Relaxed crystal structures

SrAg2Se2 (P-3m1), relaxed in r2SCAN:
{"group": "P-3m1", "cell": {"a": 4.44, "c": 7.274}, "sites": [["Ag", "2d", "1/3", "2/3", 0.3824], ["Sr", "1a", 0, 0, 0], ["Se", "2d", "1/3", "2/3", 0.7596]]}

SrCuScTe3 (Cmcm), relaxed in r2SCAN:
{"group": "Cmcm", "cell": {"a": 4.259, "b": 14.385, "c": 10.991}, "sites": [["Sr", "4c", 0, 0.2439, 0.25], ["Cu", "4c", 0, 0.5306, 0.25], ["Sc", "4a", 0, 0, 0], ["Te", "4c", 0, 0.924, 0.25], ["Te", "8f", 0, 0.3643, 0.557]]}

BaSe3 (P-421m), relaxed in r2SCAN:
{"group": "P-42_1m", "cell": {"a": 7.357, "c": 4.285}, "sites": [["Ba", "2a", 0, 0, 0], ["Se", "2c", 0, 0.5, 0.1758], ["Se", "4e", 0.1909, 0.6909, 0.482]]}
